Relaxed structures from a DFT study of Sc3P2 (Pnma)

They can include metastable forms and reference structures, such as a clean host or a free molecule. Learned potentials proposed many of the starting structures, and made any amorphous part.

A crystal (Sc3P2), relaxed in rev-vdW-DF2:
{"group": "Pnma", "cell": {"a": 6.893, "b": 3.766, "c": 14.35}, "sites": [["P", "4c", 0.1296, 0.25, 0.295], ["P", "4c", 0.241, 0.75, 0.0421], ["Sc", "4c", 0.0077, 0.25, 0.1046], ["Sc", "4c", 0.1347, 0.75, 0.4323], ["Sc", "4c", 0.1611, 0.25, 0.7225]]}
